Relaxed crystal structures

CePd3Ga2 (P6/mmm), relaxed in PBE:
{"group": "P6/mmm", "cell": {"a": 5.627, "c": 4.036}, "sites": [["Ce", "1a", 0, 0, 0], ["Ga", "2c", "1/3", "2/3", 0], ["Pd", "3g", 0.5, 0, 0.5]]}

Ce2Pd6Cu11 (R-3m), relaxed in PBE:
{"group": "R-3m", "cell": {"a": 8.998, "c": 12.326}, "sites": [["Ce", "6c", 0, 0, 0.3453], ["Cu", "6c", 0, 0, 0.0987], ["Cu", "9d", 0.5, 0, 0.5], ["Cu", "18f", 0.2765, 0, 0], ["Pd", "18h", 0.5054, 0.4946, 0.1403]]}
